Relaxed structures: P63/mmc InSe(0001) on Pm-3m BaZrO3(100)

6 cells of InSe(0001) on 5 of BaZrO3(100), with [11-20] along [010]; the film is strained by +4.2% and +0.3% in the plane and −1.3% along its normal. The learned potential PET-MAD placed the film on the substrate, for up to three pairs of terminations. DFT then relaxed up to 6 Å on each side of the interface, with the rest of the substrate held and the rest of the film rigid, and the same atoms of each slab alone.

The interface (25 Ba, 36 In, 75 O, 36 Se and 25 Zr atoms), relaxed in r2SCAN+rVV10:
197
Lattice="4.1947 0 0 0 20.9735 0 0 0 57.6" pbc="T T F"
O 0.002 2.095 6.878
Zr 2.095 2.093 6.905
O 2.101 4.192 6.879
O 0.002 6.289 6.878
Zr 2.095 6.288 6.905
O 2.101 8.387 6.879
O 0.002 10.484 6.878
Zr 2.095 10.483 6.905
O 2.101 12.582 6.879
O 0.002 14.679 6.878
Zr 2.095 14.677 6.905
O 2.101 16.776 6.879
O 0.002 18.873 6.878
Zr 2.095 18.872 6.905
O 2.101 20.971 6.879
Ba 4.193 4.192 8.813
Ba 4.193 8.387 8.813
Ba 4.193 12.581 8.813
Ba 4.193 16.776 8.813
Ba 4.193 20.971 8.813
O 2.1 2.096 8.888
O 2.1 6.29 8.888
O 2.1 10.485 8.888
O 2.1 14.68 8.888
O 2.1 18.875 8.888
O 2.1 -0.001 11
O 0.001 2.095 10.999
Zr 2.095 2.096 11.008
O 2.1 4.194 11
O 0.001 6.289 10.999
Zr 2.095 6.291 11.008
O 2.1 8.388 11
O 0.001 10.484 10.999
Zr 2.095 10.486 11.008
O 2.1 12.583 11
O 0.001 14.679 10.999
Zr 2.095 14.68 11.008
O 2.1 16.778 11
O 0.001 18.873 10.999
Zr 2.095 18.875 11.008
Ba 0 0 13.083
O 2.097 2.097 13.083
Ba 0 4.195 13.083
O 2.097 6.292 13.083
Ba 0 8.389 13.083
O 2.097 10.487 13.083
Ba 0 12.584 13.083
O 2.097 14.681 13.083
Ba 0 16.779 13.083
O 2.097 18.876 13.083
O 2.097 0 15.181
O 0 2.097 15.181
Zr 2.097 2.097 15.181
O 2.097 4.195 15.181
O 0 6.292 15.181
Zr 2.097 6.292 15.181
O 2.097 8.389 15.181
O 0 10.487 15.181
Zr 2.097 10.487 15.181
O 2.097 12.584 15.181
O 0 14.681 15.181
Zr 2.097 14.681 15.181
O 2.097 16.779 15.181
O 0 18.876 15.181
Zr 2.097 18.876 15.181
Ba 0 0 17.278
O 2.097 2.097 17.278
Ba 0 4.195 17.278
O 2.097 6.292 17.278
Ba 0 8.389 17.278
O 2.097 10.487 17.278
Ba 0 12.584 17.278
O 2.097 14.681 17.278
Ba 0 16.779 17.278
O 2.097 18.876 17.278
O 2.097 0 19.375
O 0 2.097 19.375
Zr 2.097 2.097 19.375
O 2.097 4.195 19.375
O 0 6.292 19.375
Zr 2.097 6.292 19.375
O 2.097 8.389 19.375
O 0 10.487 19.375
Zr 2.097 10.487 19.375
O 2.097 12.584 19.375
O 0 14.681 19.375
Zr 2.097 14.681 19.375
O 2.097 16.779 19.375
O 0 18.876 19.375
Zr 2.097 18.876 19.375
Ba 4.194 0.003 21.445
Ba 4.194 4.198 21.444
Ba 4.194 8.389 21.443
Ba 4.192 12.58 21.444
Ba 4.194 16.777 21.445
O 2.089 2.092 21.465
O 2.101 6.29 21.462
O 2.101 10.49 21.462
O 2.091 14.688 21.466
O 2.111 18.876 21.468
O 2.099 0 23.587
Zr 2.089 2.098 23.612
O 4.184 2.09 23.579
O 2.093 4.194 23.569
O 0.003 6.288 23.573
Zr 2.098 6.292 23.61
O 2.102 8.389 23.562
O 0.003 10.493 23.573
Zr 2.097 10.487 23.61
O 2.095 12.586 23.572
Zr 2.087 14.681 23.612
O 4.186 14.69 23.579
O 2.101 16.781 23.593
O 0.014 18.876 23.581
Zr 2.105 18.877 23.612
Ba 0 -0.001 25.521
Ba 4.18 4.191 25.511
Ba 0.002 8.388 25.502
Ba 4.173 12.587 25.512
Ba 4.181 16.78 25.522
O 2.117 6.3 25.648
O 2.117 10.476 25.648
O 2.061 2.118 25.653
O 2.072 14.664 25.653
O 2.16 18.884 25.655
Se 3.186 1.343 28.789
Se 1.097 4.842 28.823
Se 3.161 8.361 28.849
Se 1.098 11.877 28.825
Se 3.185 15.369 28.792
Se 1.071 18.84 28.76
In 1.081 2.458 30.021
In 3.197 5.981 30.033
In 1.061 9.521 30.042
In 3.203 13.027 30.043
In 1.073 16.499 30.033
In 3.182 19.944 30.021
In 1.088 2.49 32.818
In 3.18 5.99 32.827
In 1.085 9.494 32.832
In 3.179 12.995 32.831
In 1.089 16.487 32.823
In 3.176 19.973 32.815
Se 3.181 1.367 34.035
Se 1.084 4.863 34.035
Se 3.181 8.358 34.035
Se 1.084 11.854 34.035
Se 3.181 15.349 34.035
Se 1.084 18.845 34.035
Se 1.087 2.49 37.136
Se 3.184 5.986 37.136
Se 1.087 9.481 37.136
Se 3.184 12.977 37.136
Se 1.087 16.472 37.136
Se 3.184 19.968 37.136
In 3.183 1.356 38.356
In 1.086 4.851 38.356
In 3.183 8.347 38.356
In 1.086 11.842 38.356
In 3.183 15.338 38.356
In 1.086 18.834 38.356
In 3.18 1.36 41.154
In 1.082 4.856 41.154
In 3.18 8.351 41.154
In 1.082 11.847 41.154
In 3.18 15.342 41.154
In 1.082 18.838 41.154
Se 1.083 2.492 42.373
Se 3.18 5.988 42.373
Se 1.083 9.483 42.373
Se 3.18 12.979 42.373
Se 1.083 16.475 42.373
Se 3.18 19.97 42.373
Se 3.183 1.375 45.486
Se 1.086 4.871 45.486
Se 3.183 8.366 45.486
Se 1.086 11.862 45.486
Se 3.183 15.358 45.486
Se 1.086 18.853 45.486
In 1.086 2.509 46.704
In 3.183 6.005 46.704
In 1.086 9.5 46.704
In 3.183 12.996 46.704
In 1.086 16.491 46.704
In 3.183 19.987 46.704
In 1.086 2.495 49.495
In 3.184 5.991 49.495
In 1.086 9.486 49.495
In 3.184 12.982 49.495
In 1.086 16.477 49.495
In 3.184 19.973 49.495
Se 3.183 1.366 50.712
Se 1.085 4.861 50.712
Se 3.183 8.357 50.712
Se 1.085 11.852 50.712
Se 3.183 15.348 50.712
Se 1.085 18.844 50.712

The strained slab of P63/mmc InSe(0001) alone (36 In and 36 Se atoms), relaxed in r2SCAN+rVV10:
72
Lattice="4.1947 0 0 0 20.9735 0 0 0 35.84" pbc="T T F"
Se 3.181 1.373 6.966
Se 1.083 4.868 6.966
Se 3.181 8.364 6.966
Se 1.083 11.859 6.966
Se 3.181 15.355 6.966
Se 1.083 18.851 6.966
In 1.084 2.506 8.185
In 3.181 6.002 8.185
In 1.084 9.498 8.185
In 3.181 12.993 8.185
In 1.084 16.489 8.185
In 3.181 19.984 8.185
In 1.073 2.508 10.984
In 3.171 6.004 10.984
In 1.073 9.5 10.984
In 3.171 12.995 10.984
In 1.073 16.491 10.984
In 3.171 19.986 10.984
Se 3.171 1.376 12.197
Se 1.073 4.872 12.197
Se 3.171 8.367 12.197
Se 1.073 11.863 12.197
Se 3.171 15.358 12.197
Se 1.073 18.854 12.197
Se 1.076 2.499 15.299
Se 3.173 5.995 15.299
Se 1.076 9.49 15.299
Se 3.173 12.986 15.299
Se 1.076 16.481 15.299
Se 3.173 19.977 15.299
In 3.173 1.365 16.518
In 1.075 4.86 16.518
In 3.173 8.356 16.518
In 1.075 11.851 16.518
In 3.173 15.347 16.518
In 1.075 18.843 16.518
In 3.169 1.369 19.316
In 1.072 4.864 19.316
In 3.169 8.36 19.316
In 1.072 11.856 19.316
In 3.169 15.351 19.316
In 1.072 18.847 19.316
Se 1.072 2.501 20.535
Se 3.169 5.997 20.535
Se 1.072 9.492 20.535
Se 3.169 12.988 20.535
Se 1.072 16.484 20.535
Se 3.169 19.979 20.535
Se 3.173 1.384 23.648
Se 1.076 4.88 23.648
Se 3.173 8.375 23.648
Se 1.076 11.871 23.648
Se 3.173 15.367 23.648
Se 1.076 18.862 23.648
In 1.075 2.518 24.866
In 3.173 6.014 24.866
In 1.075 9.509 24.866
In 3.173 13.005 24.866
In 1.075 16.5 24.866
In 3.173 19.996 24.866
In 1.076 2.504 27.658
In 3.173 6 27.658
In 1.076 9.495 27.658
In 3.173 12.991 27.658
In 1.076 16.486 27.658
In 3.173 19.982 27.658
Se 3.172 1.375 28.874
Se 1.075 4.87 28.874
Se 3.172 8.366 28.874
Se 1.075 11.861 28.874
Se 3.172 15.357 28.874
Se 1.075 18.853 28.874

The interface (25 Ba, 36 In, 75 O, 36 Se and 25 Zr atoms), relaxed in r2SCAN+rVV10:
197
Lattice="4.1947 0 0 0 20.9735 0 0 0 57.6" pbc="T T F"
O 2.089 2.092 6.944
O 2.089 6.287 6.944
O 2.089 10.481 6.944
O 2.089 14.676 6.944
O 2.089 18.871 6.944
Ba 0.007 0.002 7.094
Ba 0.007 4.197 7.094
Ba 0.007 8.392 7.094
Ba 0.007 12.586 7.094
Ba 0.007 16.781 7.094
Zr 2.098 2.097 8.986
O 4.193 2.091 9.011
O 2.095 4.192 9.011
Zr 2.098 6.291 8.986
O 4.193 6.285 9.011
O 2.095 8.387 9.011
Zr 2.098 10.486 8.986
O 4.193 10.48 9.011
O 2.095 12.582 9.011
Zr 2.098 14.681 8.986
O 4.193 14.675 9.011
O 2.095 16.776 9.011
Zr 2.098 18.876 8.986
O 4.193 18.869 9.011
O 2.095 20.971 9.011
O 2.097 2.096 11.136
O 2.097 6.29 11.136
O 2.097 10.485 11.136
O 2.097 14.68 11.136
O 2.097 18.875 11.136
Ba 0 -0.001 11.159
Ba 0 4.194 11.159
Ba 0 8.389 11.159
Ba 0 12.583 11.159
Ba 0 16.778 11.159
O 2.097 0 13.226
O 0 2.097 13.226
Zr 2.097 2.097 13.226
O 2.097 4.195 13.226
O 0 6.292 13.226
Zr 2.097 6.292 13.226
O 2.097 8.389 13.226
O 0 10.487 13.226
Zr 2.097 10.487 13.226
O 2.097 12.584 13.226
O 0 14.681 13.226
Zr 2.097 14.681 13.226
O 2.097 16.779 13.226
O 0 18.876 13.226
Zr 2.097 18.876 13.226
Ba 0 0 15.323
O 2.097 2.097 15.323
Ba 0 4.195 15.323
O 2.097 6.292 15.323
Ba 0 8.389 15.323
O 2.097 10.487 15.323
Ba 0 12.584 15.323
O 2.097 14.681 15.323
Ba 0 16.779 15.323
O 2.097 18.876 15.323
O 2.097 0 17.42
O 0 2.097 17.42
Zr 2.097 2.097 17.42
O 2.097 4.195 17.42
O 0 6.292 17.42
Zr 2.097 6.292 17.42
O 2.097 8.389 17.42
O 0 10.487 17.42
Zr 2.097 10.487 17.42
O 2.097 12.584 17.42
O 0 14.681 17.42
Zr 2.097 14.681 17.42
O 2.097 16.779 17.42
O 0 18.876 17.42
Zr 2.097 18.876 17.42
Ba 0 0 19.518
O 2.097 2.097 19.518
Ba 0 4.195 19.518
O 2.097 6.292 19.518
Ba 0 8.389 19.518
O 2.097 10.487 19.518
Ba 0 12.584 19.518
O 2.097 14.681 19.518
Ba 0 16.779 19.518
O 2.097 18.876 19.518
O 2.1 0 21.609
O 0.002 2.095 21.602
Zr 2.099 2.099 21.598
O 2.097 4.195 21.602
Zr 2.095 6.294 21.597
O 4.191 6.288 21.599
O 2.098 8.389 21.595
O 0.005 10.487 21.595
Zr 2.1 10.487 21.596
O 2.098 12.584 21.595
Zr 2.095 14.679 21.597
O 4.19 14.685 21.599
O 2.097 16.779 21.603
O 0.003 18.879 21.602
Zr 2.1 18.875 21.597
O 2.108 2.113 23.722
O 2.074 6.311 23.715
O 2.126 10.487 23.708
O 2.072 14.662 23.714
O 2.111 18.863 23.721
Ba 0.011 0 23.793
Ba 4.19 4.207 23.79
Ba 0.002 8.395 23.783
Ba 0 12.578 23.784
Ba 4.191 16.767 23.79
O 2.127 0 25.676
O 0.015 2.091 25.745
Zr 2.107 2.103 25.703
O 2.076 4.204 25.705
Zr 2.077 6.302 25.706
O 4.164 6.285 25.698
O 2.107 8.396 25.738
O 0.037 10.486 25.665
Zr 2.122 10.486 25.703
O 2.103 12.578 25.738
Zr 2.074 14.672 25.705
O 4.162 14.688 25.696
O 2.078 16.77 25.703
O 0.018 18.884 25.744
Zr 2.113 18.871 25.702
Se 1.06 0.038 28.733
Se 3.165 3.472 28.728
Se 1.124 6.963 28.737
Se 3.117 10.518 28.745
Se 3.167 17.57 28.738
Se 1.121 14.071 28.751
In 3.188 8.127 29.932
In 1.052 11.691 29.942
In 3.162 1.128 29.978
In 1.085 4.588 29.952
In 3.203 15.221 29.964
In 1.065 18.676 29.982
In 1.073 4.652 32.745
In 3.183 8.153 32.741
In 1.067 11.66 32.747
In 3.174 1.163 32.755
In 3.181 15.161 32.755
In 1.076 18.651 32.759
Se 1.077 0.035 33.959
Se 3.174 3.531 33.959
Se 1.077 7.027 33.959
Se 3.174 10.522 33.959
Se 1.077 14.018 33.959
Se 3.174 17.513 33.959
Se 3.177 1.158 37.061
Se 1.079 4.654 37.061
Se 3.177 8.15 37.061
Se 1.079 11.645 37.061
Se 3.177 15.141 37.061
Se 1.079 18.636 37.061
In 1.079 0.024 38.281
In 3.176 3.52 38.281
In 1.079 7.015 38.281
In 3.176 10.511 38.281
In 1.079 14.006 38.281
In 3.176 17.502 38.281
In 1.075 0.028 41.079
In 3.172 3.524 41.079
In 1.075 7.019 41.079
In 3.172 10.515 41.079
In 1.075 14.011 41.079
In 3.172 17.506 41.079
Se 3.173 1.161 42.298
Se 1.075 4.656 42.298
Se 3.173 8.152 42.298
Se 1.075 11.647 42.298
Se 3.173 15.143 42.298
Se 1.075 18.639 42.298
Se 1.079 0.044 45.411
Se 3.176 3.539 45.411
Se 1.079 7.035 45.411
Se 3.176 10.53 45.411
Se 1.079 14.026 45.411
Se 3.176 17.521 45.411
In 3.176 1.177 46.628
In 1.079 4.673 46.628
In 3.176 8.169 46.628
In 1.079 11.664 46.628
In 3.176 15.16 46.628
In 1.079 18.655 46.628
In 3.177 1.163 49.42
In 1.079 4.659 49.42
In 3.177 8.155 49.42
In 1.079 11.65 49.42
In 3.177 15.146 49.42
In 1.079 18.641 49.42
Se 1.078 0.034 50.637
Se 3.175 3.53 50.637
Se 1.078 7.025 50.637
Se 3.175 10.521 50.637
Se 1.078 14.016 50.637
Se 3.175 17.512 50.637
